Relaxed structures: amorphous Ge29Sb26Se27Te18

A learned potential made each cell by melting and quenching, and DFT then relaxed it at 0 K.

A cell of the glass, with its volume free (Ge29Sb26Se27Te18), relaxed in r2SCAN+rVV10:
100
Lattice="14.5096 0 0 0 14.5096 0 0 0 14.5096" pbc="T T T"
Te 1 1.713 0.333
Sb 3.53 8.344 0.335
Se 12.005 3.777 0.589
Sb 6.747 4.675 0.693
Se 13.527 7.374 0.654
Se 1.908 10.199 1.173
Ge 10.16 13.791 1.224
Ge 8.23 0.857 1.44
Ge 5.4 12.83 1.463
Ge 7.845 9.966 1.641
Sb 11.916 10.199 1.759
Ge 5.411 10.335 1.753
Te 2.664 6.063 1.853
Sb 10.794 7.493 1.92
Se 12.263 0.118 1.963
Se 3.298 13.867 1.955
Sb 8.703 3.358 2.386
Te 9.665 11.677 2.804
Ge 0.106 6.967 2.887
Se 6.913 14.022 2.921
Se 8.358 8.069 2.98
Se 14.397 4.341 3.342
Sb 1.637 9.488 3.69
Sb 12.013 3.202 3.804
Se 5.548 10.083 4.193
Se 12.066 7.351 4.26
Se 7.022 3.406 4.382
Se 9.895 0.847 4.547
Sb 3.924 6.389 4.47
Te 14.082 11.05 4.682
Sb 3.55 11.623 4.676
Te 0.635 0.497 4.935
Te 3.427 3.652 5.087
Sb 10.85 5.329 5.484
Ge 0.99 4.451 5.583
Te 4.668 0.051 5.792
Ge 7.955 1.683 5.831
Ge 13.097 1.812 5.844
Sb 7.759 6.614 5.968
Te 1.576 6.992 6.016
Se 10.677 10.142 6.206
Te 8.04 12.491 6.29
Ge 13.103 9.185 6.503
Ge 11.09 0.6 6.688
Se 3.126 10.591 7.018
Ge 8.884 8.732 7.229
Se 9.965 2.776 7.262
Te 5.406 7.528 7.32
Sb 0.787 13.404 7.278
Ge 14.089 3.413 7.358
Ge 6.727 0.054 7.601
Ge 12.391 5.129 7.733
Ge 3.179 0.087 7.904
Ge 7.376 10.633 8
Ge 11.213 11.483 8.226
Te 6.153 3.163 8.419
Se 13.504 10.915 8.394
Ge 9.805 13.625 8.365
Ge 4.972 10.975 8.502
Se 13.639 6.972 8.611
Sb 7.136 5.806 8.717
Sb 3.065 2.794 8.889
Se 9.829 7.87 9.23
Ge 14.288 0.331 9.418
Sb 10.443 4.298 9.425
Te 2.908 5.699 9.365
Se 2.065 8.988 9.649
Te 4.83 13.337 9.624
Sb 0.361 2.961 9.927
Ge 10.261 10.061 10.063
Te 11.853 14.449 10.337
Ge 4.245 9.604 10.46
Te 7.957 11.242 10.514
Ge 0.037 5.779 10.614
Se 1.256 13.656 10.917
Ge 6.01 3.364 11.249
Sb 12.026 2.846 11.344
Se 5.662 7.92 11.343
Te 7.83 1.314 11.545
Sb 3.793 1.747 11.468
Sb 14.042 11.727 11.64
Ge 1.409 9.756 11.848
Se 12.286 5.602 11.881
Sb 3.944 6.001 11.939
Te 11.798 9.286 12.057
Se 3.522 10.826 12.44
Sb 1.81 3.436 12.707
Sb 1.479 7.314 12.968
Te 8.673 5.221 13.223
Sb 10.064 2.794 13.542
Se 10.408 12.962 13.48
Se 5.905 13.251 13.668
Ge 6.869 0.899 13.9
Ge 13.672 5.098 13.933
Se 8.45 9.598 13.867
Sb 13.058 0.362 13.966
Ge 10.609 10.569 13.973
Sb 2.399 13.847 14.005
Se 5.288 2.654 14.394
Sb 14.397 12.372 14.447

A cell of the glass, with its volume free (Ge29Sb26Se27Te18), relaxed in r2SCAN+rVV10:
100
Lattice="14.4035 0 0 0 14.4035 0 0 0 14.4035" pbc="T T T"
Ge 5.111 11.468 0.175
Sb 9.075 8.101 0.328
Te 8.103 0.262 0.621
Ge 5.45 0.84 0.596
Se 0.689 2.34 0.645
Ge 12.559 5.209 0.72
Sb 13.653 9.152 0.728
Se 11.186 3.278 0.873
Se 7.32 11.092 0.919
Sb 3.17 3.183 1.142
Sb 10.741 11.763 1.363
Te 5.836 5.771 1.595
Se 11.431 14.265 1.579
Ge 2.312 6.526 1.851
Se 3.955 12.399 2.11
Ge 9.402 4.336 2.233
Sb 4.041 8.599 2.213
Sb 2.044 10.683 2.343
Se 0.641 13.519 2.546
Ge 8.226 2.103 2.569
Ge 0.17 7.456 2.614
Ge 7.302 12.924 2.682
Se 9.634 8.096 2.87
Se 13.26 5.495 2.999
Te 12.614 10.493 3.029
Se 5.936 2.164 3.285
Se 2.822 4.72 3.286
Se 9.378 11.953 3.546
Sb 1.394 1.325 3.686
Sb 6.105 10.291 3.75
Ge 6.373 6.044 4.172
Ge 7.642 8.151 4.181
Ge 13.436 13.067 4.35
Te 9.347 0.968 4.662
Te 10.261 4.239 4.935
Te 13.258 1.439 4.954
Ge 2.174 10.377 4.99
Se 4.24 6.975 5.088
Te 0.494 8.272 5.196
Sb 11.152 6.913 5.291
Te 2.94 0.406 5.832
Sb 6.852 1.697 5.752
Sb 4.543 9.437 6.054
Te 0.991 4.381 6.21
Sb 7.406 4.548 6.267
Sb 0.863 12.259 6.406
Sb 10.712 10.495 6.543
Te 8.716 7.89 6.579
Ge 13.499 10.186 6.797
Te 11.319 13.275 6.765
Te 4.748 3.652 7.341
Ge 3.138 5.872 7.598
Ge 1.983 2.243 7.681
Se 12.201 6.766 7.733
Sb 13.906 0.888 7.849
Te 7.569 11.69 7.817
Ge 13.437 4.728 7.925
Sb 11.698 2.704 8.169
Se 8.522 1.344 8.372
Se 2.012 8.558 8.522
Ge 9.347 13.553 8.498
Ge 2.93 11.441 8.833
Se 5.449 7.267 8.929
Ge 14.217 9.478 9.137
Se 10.904 10.12 9.182
Te 3.751 14.185 9.362
Se 8.815 5.218 9.472
Sb 8.366 10.023 9.973
Se 2.41 5.111 10.052
Ge 0.054 5.302 10.054
Se 0.67 11.702 10.071
Sb 5.138 3.323 10.261
Ge 6.574 5.631 10.317
Sb 10.981 12.831 10.527
Sb 3.386 7.87 10.7
Sb 6.128 13.505 10.747
Ge 13.822 7.599 10.798
Te 0.218 1.203 10.912
Ge 11.444 2.998 10.879
Sb 7.399 1.737 10.998
Se 4.017 10.593 11.022
Ge 2.854 1.257 11.505
Ge 13.723 3.568 11.649
Ge 9.779 4.778 11.654
Te 11.342 7.229 11.765
Se 8.991 11.721 11.873
Se 10.713 0.902 12.04
Se 6.613 6.803 12.383
Se 0.971 8.139 12.498
Sb 1.703 11.138 12.49
Se 2.577 13.713 13.1
Te 13.041 11.919 13.168
Ge 5.012 13.516 13.205
Te 5.788 2.927 13.311
Sb 12.813 0.243 13.808
Sb 2.574 5.447 13.799
Ge 0.121 4.327 13.868
Se 4.312 9.253 14.096
Sb 8.095 5.398 14.201
Ge 11.659 7.417 14.394

A cell of the glass, with its volume free (Ge29Sb26Se27Te18), relaxed in r2SCAN+rVV10:
100
Lattice="14.3631 0 0 0 14.3631 0 0 0 14.3631" pbc="T T T"
Se 10.841 2.298 0.133
Se 12.999 13.795 0.074
Ge 6.838 3.207 0.242
Sb 8.696 7.551 0.16
Ge 13.684 10.333 0.381
Ge 3.457 13.054 0.598
Ge 12.352 4.518 0.719
Sb 8.791 13.93 0.67
Te 12.916 7.606 0.963
Te 7.362 11.541 1.115
Sb 9.21 4.05 1.268
Ge 6.459 6.75 1.386
Sb 3.126 3.514 1.546
Te 4.966 8.897 1.457
Ge 11.184 12.995 1.457
Se 11.572 10.701 1.789
Sb 5.29 1.613 1.907
Te 1.074 10.94 2.35
Sb 2.576 7.805 2.502
Sb 9.512 8.53 2.799
Sb 13.218 3.282 3.097
Ge 1.338 2.274 3.182
Se 9.32 2.391 3.217
Ge 3.625 5.455 3.326
Se 1 14.268 3.449
Se 11.389 14.018 3.581
Sb 6.261 5.518 3.788
Ge 7.12 1.812 3.935
Sb 7.034 9.707 3.879
Te 9.742 5.996 4.045
Sb 13.588 9.708 4.055
Se 7.348 13.752 4.134
Te 13.944 5.761 4.151
Te 3.891 11.447 4.763
Ge 3.452 8.796 4.878
Ge 9.546 13.279 4.986
Se 2.059 2.616 5.421
Ge 14.047 0.049 5.505
Sb 2.09 5.168 5.482
Te 9.4 10.662 5.542
Sb 5.926 7.662 5.713
Te 13.073 11.895 5.819
Sb 12.084 2.097 5.884
Se 7.047 2.981 6.044
Te 1.08 8.591 6.153
Sb 11.851 8.074 6.735
Sb 9.233 6.827 6.756
Ge 10.246 0.34 6.921
Se 4.674 14.347 6.985
Ge 5.047 11.989 7.096
Ge 10.499 4.334 7.166
Sb 1.199 11.482 7.236
Ge 4.465 5.188 7.42
Se 0.903 14.261 7.625
Ge 8.19 1.516 7.653
Sb 14.025 2.788 8.027
Sb 7.577 11.614 8.076
Te 12.734 5.384 8.268
Se 3.262 3.158 8.455
Ge 6.056 0.833 8.758
Se 3.36 6.951 8.821
Se 3.719 10.879 8.772
Te 10.797 12.964 8.821
Se 6.502 4.638 8.865
Se 9.438 3.096 9.044
Sb 11.566 9.572 8.991
Sb 6.329 9.198 9.24
Ge 1.757 4.936 9.455
Te 14.238 10.362 9.529
Se 8.537 7.835 9.989
Se 6.697 13.25 10.077
Sb 13.42 13.547 10.108
Ge 5.072 2.813 10.154
Te 13.255 2.022 10.676
Se 2.779 0.534 10.757
Ge 4.479 6.7 10.993
Sb 7.112 5.885 11.091
Ge 13.308 5.046 11.203
Sb 4.351 12.334 11.283
Sb 9.348 10.661 11.512
Se 13.984 7.462 11.746
Ge 5.798 10.058 11.801
Sb 10.207 2.502 11.895
Te 10.662 5.377 11.936
Te 2.816 4.936 11.97
Se 3.918 8.6 12.247
Te 9.362 13.532 12.264
Ge 1.11 13.917 12.306
Se 7.491 2.544 12.377
Ge 12.022 13.024 12.406
Se 11.776 10.576 12.514
Ge 3.942 1.514 12.758
Ge 11.793 7.841 12.897
Te 2.054 11.486 13.102
Se 5.338 13.807 13.378
Ge 7.709 9.847 13.479
Se 14.312 4.153 13.676
Ge 0.839 6.519 13.832
Se 5.474 5.196 14.162
Se 1.996 0.739 14.34

A cell of the glass, with its volume free (Ge29Sb26Se27Te18), relaxed in r2SCAN+rVV10:
100
Lattice="14.357 0 0 0 14.357 0 0 0 14.357" pbc="T T T"
Te 11.987 9.958 0.064
Te 13.331 13.388 0.243
Ge 1.373 0.035 0.471
Ge 9.561 4.253 0.498
Sb 4.909 1.042 0.989
Sb 9.048 13.944 0.966
Se 9.984 6.656 1.128
Te 7.887 9.774 1.063
Se 14.121 6.734 1.311
Sb 3.331 7.953 1.37
Ge 14.185 11.011 1.413
Sb 4.734 12.411 1.524
Se 14.061 2.62 1.695
Ge 5.377 9.8 1.804
Sb 1.898 3.97 2.247
Ge 7.219 0.992 2.428
Ge 9.895 3.331 2.721
Te 4.646 5.817 2.785
Se 10.975 1.259 2.917
Ge 1.818 14.333 2.941
Se 2.771 12.153 3.262
Sb 7.683 7.63 3.371
Sb 3.606 1.889 3.482
Sb 7.433 3.383 3.685
Se 11.455 4.843 3.749
Sb 13.911 7.568 3.804
Ge 12.975 2.557 3.869
Te 12.802 10.356 3.924
Ge 8.29 10.889 4.006
Se 5.901 9.5 4.156
Te 2.118 8.605 4.33
Se 9.743 8.81 4.39
Te 6.455 13.748 4.367
Sb 14.027 14.143 4.516
Se 1.011 4.845 4.724
Ge 3.162 6.151 5.138
Te 10.549 13.012 5.198
Sb 0.461 11.577 5.532
Sb 8.856 2.528 6.043
Te 6.931 6.253 5.956
Ge 10.481 4.875 6.088
Ge 8.318 14.164 6.298
Te 4.485 3.079 6.561
Sb 0.971 1.188 6.715
Te 7.733 10.491 6.868
Se 13.123 7.844 7.214
Ge 5.348 0.611 7.25
Te 12.703 3.678 7.32
Sb 10.561 11.198 7.384
Te 2.947 13.684 7.46
Sb 0.383 5.711 7.553
Sb 8.874 7.455 7.646
Se 4.284 10.636 7.588
Ge 11.142 0.789 7.948
Sb 6.976 3.818 7.86
Ge 13.499 11.651 7.9
Sb 4.328 8.093 8.016
Ge 13.533 14.145 8.209
Ge 6.189 11.872 8.671
Sb 9.4 13.331 8.93
Se 9.42 5.207 8.988
Se 1.724 3.201 9.222
Ge 6.727 7.958 9.206
Ge 13.692 8.501 9.448
Te 1.22 10.302 9.593
Te 6.721 1.509 9.702
Ge 11.979 4.139 9.945
Sb 3.83 4.922 9.911
Se 10.573 2.021 10.087
Se 0.009 6.324 10.264
Ge 3.138 8.545 10.386
Ge 14.064 2.726 10.51
Se 11.752 9.287 10.543
Se 14.074 0.234 10.561
Se 6.295 6.165 10.74
Te 7.077 10.144 10.666
Sb 2.982 1.097 10.768
Ge 8.456 4.9 11.316
Sb 5.081 2.948 11.616
Te 10.46 12.628 11.675
Sb 2.339 6.479 11.931
Se 9.216 7.243 12.009
Sb 12.958 11.228 12.019
Se 4.113 13.124 11.965
Sb 11.534 0.83 12.324
Sb 4.593 9.757 12.342
Ge 6.089 0.157 12.783
Se 0.102 3.26 12.802
Se 11.214 4.236 13.148
Ge 1.96 1.845 13.178
Ge 11.203 6.662 13.332
Se 4.672 7.299 13.402
Se 9.164 1.45 13.543
Ge 13.505 7.866 13.561
Te 1.745 10.211 13.599
Ge 2.861 12.54 14.006
Se 7.119 12.631 13.976
Se 3.514 3.394 14.203
Ge 7.725 6.979 14.163
Se 7.298 4.389 14.287

A cell of the glass, with its volume free (Ge29Sb26Se27Te18), relaxed in r2SCAN+rVV10:
100
Lattice="14.4615 0 0 0 14.4615 0 0 0 14.4615" pbc="T T T"
Te 11.628 8.911 0.234
Ge 0.875 13.14 0.219
Se 7.302 0.705 0.281
Te 8.196 11.201 0.693
Sb 3.974 10.54 0.806
Sb 3.434 13.507 0.977
Se 13.827 0.365 1.099
Sb 12.659 6.343 1.105
Te 2.259 4.288 1.202
Se 0.181 11.115 1.273
Ge 11.839 13.272 1.342
Ge 3.581 1.917 1.652
Ge 10.985 2.719 1.847
Se 9.178 4.241 2.124
Se 8.906 7.917 2.292
Se 13.141 3.549 2.402
Ge 6.175 10.891 2.383
Ge 10.502 6.13 2.705
Te 4.321 7.569 2.715
Se 5.651 2.416 2.859
Te 10.355 0.468 2.956
Sb 10.189 10.14 3.01
Sb 0.023 7.459 3.069
Se 6.486 13.054 3.381
Sb 2.431 12.859 3.602
Ge 13.753 1.035 3.779
Ge 2.06 4.244 3.871
Ge 6.1 8.985 4.098
Te 2.062 1.169 4.154
Te 13.457 12.714 4.432
Ge 3.85 5.806 4.612
Sb 12.297 8.582 4.554
Sb 14.008 5.147 4.702
Ge 4.73 12.693 4.951
Ge 8.133 7.759 5.099
Sb 5.169 3.431 5.2
Sb 10.907 6.227 5.315
Se 8.811 10.179 5.294
Se 7.574 4.477 5.55
Ge 10.996 12.603 5.586
Se 7.618 0.655 5.773
Ge 4.891 10.384 5.816
Te 2.303 9.8 5.968
Sb 9.559 2.315 6.221
Se 13.777 2.326 6.35
Ge 2.92 7.162 6.597
Se 4.386 14.187 6.756
Se 0.611 6.407 6.923
Ge 14.402 12.707 6.986
Sb 13.444 9.121 7.145
Se 10.906 0.055 7.233
Sb 1.823 3.038 7.39
Ge 13.257 0.416 7.706
Se 12.234 11.488 7.657
Te 7.335 7.916 7.929
Ge 7.413 4.833 8.037
Sb 6.556 0.452 8.111
Sb 11.474 7.32 8.222
Sb 9.586 9.519 8.443
Sb 5.463 10.132 8.443
Te 4.755 4.269 8.533
Ge 1.373 10.818 8.494
Te 8.004 12.454 8.722
Se 2.074 0.948 8.881
Te 8.989 2.668 8.938
Sb 12.5 4.029 8.859
Ge 3.927 7.858 8.889
Se 3.366 12.024 9.434
Sb 0.821 4.675 9.56
Se 1.652 8.503 9.678
Te 12.829 1.46 10.146
Ge 0.993 2.174 10.652
Te 12.427 7.789 11.014
Ge 9.943 8.893 11.06
Sb 5.832 4.344 11.262
Sb 11.31 5.089 11.313
Ge 8.003 12.205 11.426
Se 5.568 1.79 11.633
Sb 4.696 7.508 11.57
Se 6.348 10.159 11.733
Ge 2.879 11.645 11.778
Ge 2.549 9.118 11.868
Se 13.676 10.882 11.874
Se 10.123 11.106 11.948
Se 3.389 5.15 11.975
Sb 0.686 13.214 12.029
Sb 8.312 0.706 12.384
Se 1.85 1.292 12.65
Te 8.747 7.092 12.567
Se 9.293 3.208 12.664
Te 13.201 3.787 12.978
Sb 5.083 12.239 13.211
Te 11.094 14.266 13.255
Te 1.161 7.785 13.625
Ge 11.175 2.354 13.851
Sb 6.982 8.844 13.945
Ge 13.937 9.778 13.906
Ge 5.419 2.163 14.13
Se 6.274 4.53 14.195
Ge 4.228 5.918 14.426

A cell of the glass, with its volume free (Ge29Sb26Se27Te18), relaxed in r2SCAN+rVV10:
100
Lattice="14.5391 0 0 0 14.5391 0 0 0 14.5391" pbc="T T T"
Sb 0.761 9.141 0.093
Te 0.644 2.04 0.555
Ge 2.174 4.285 0.63
Se 13.426 10.942 0.557
Ge 8.518 7.703 0.734
Se 5.711 4.75 1.032
Se 2.769 10.463 1.344
Te 9.071 0.947 1.463
Te 11.178 7.808 1.464
Ge 0.577 13.225 2.432
Sb 10.994 2.584 2.745
Sb 13.205 5.388 2.663
Ge 5.53 9.797 2.66
Sb 3.752 4.315 2.832
Te 12.707 14.2 2.752
Se 14.297 7.793 2.948
Te 10.019 11.321 2.853
Sb 7.37 12.043 2.923
Sb 9.177 4.822 2.965
Ge 14.447 1.72 3.15
Se 2.159 0.397 3.177
Sb 6.944 0.449 3.201
Se 3.622 6.937 3.248
Te 7.317 7.857 3.203
Sb 1.148 11.147 4.044
Ge 9.717 8.94 4.079
Te 6.941 3.612 4.185
Ge 1.51 6.861 4.307
Te 0.772 4.367 4.461
Sb 3.493 12.733 4.522
Te 10.255 5.936 5.301
Te 4.818 10.09 5.413
Te 12.416 9.507 5.532
Ge 6.992 11.574 5.514
Ge 8.099 0.268 5.653
Se 10.139 13.597 5.771
Se 12.302 2.512 6.037
Te 14.318 12.685 6.14
Se 1.701 8.162 6.314
Se 8.493 9.771 6.269
Ge 7.987 2.643 6.394
Ge 2.219 13.396 6.795
Se 6.537 13.439 6.923
Ge 13.988 8.092 7.107
Sb 10.344 3.803 7.159
Se 2.625 1.167 7.308
Sb 4.396 4.748 7.325
Sb 6.624 6.618 7.274
Ge 13.157 0.668 7.373
Ge 10.657 9.983 7.471
Se 13.314 5.919 7.709
Ge 10.993 14.11 7.987
Sb 6.085 2.577 8.3
Se 10.006 7.935 8.541
Te 2.939 11.867 8.809
Se 9.304 0.983 9.045
Sb 6.074 8.822 9.03
Se 13.83 9.239 9.165
Sb 11.211 11.79 9.431
Sb 7.286 4.867 9.535
Se 3.568 8.201 9.462
Ge 1.867 1.18 9.589
Ge 13.921 1.314 9.682
Sb 12.214 7.21 9.809
Sb 2.981 5.19 9.857
Te 8.474 11.805 10.344
Te 10.073 4.64 10.504
Se 5.291 14.076 10.596
Ge 2.887 13.699 10.659
Se 3.159 2.723 10.812
Te 13.707 13.46 10.803
Se 13.334 2.99 11.329
Ge 9.641 1.178 11.424
Sb 7.081 7.458 11.578
Sb 5.197 5.155 11.699
Ge 3.388 9.097 11.687
Ge 8.857 9.572 11.946
Se 11.278 9.407 11.973
Te 1.067 10.352 12.005
Se 7.65 2.368 12.065
Sb 5.336 10.812 12.342
Ge 9.18 13.469 12.336
Ge 6.08 0.615 12.579
Ge 11.775 1.812 12.687
Ge 1.987 12.705 12.843
Se 13.6 7.07 12.941
Sb 9.289 5.645 13.061
Ge 12.728 14.087 13.208
Te 3.234 7.151 13.432
Ge 11.323 7.465 13.394
Se 10.898 12.571 13.666
Se 7.292 13.465 13.781
Ge 4.268 3.705 13.924
Sb 5.868 8.561 14.035
Se 4.463 1.276 14.156
Se 8.374 10.103 14.306
Sb 14.005 4.684 14.418
Sb 11.131 3.642 14.52
Sb 4.036 12.235 14.475
Ge 0.067 13.014 14.537
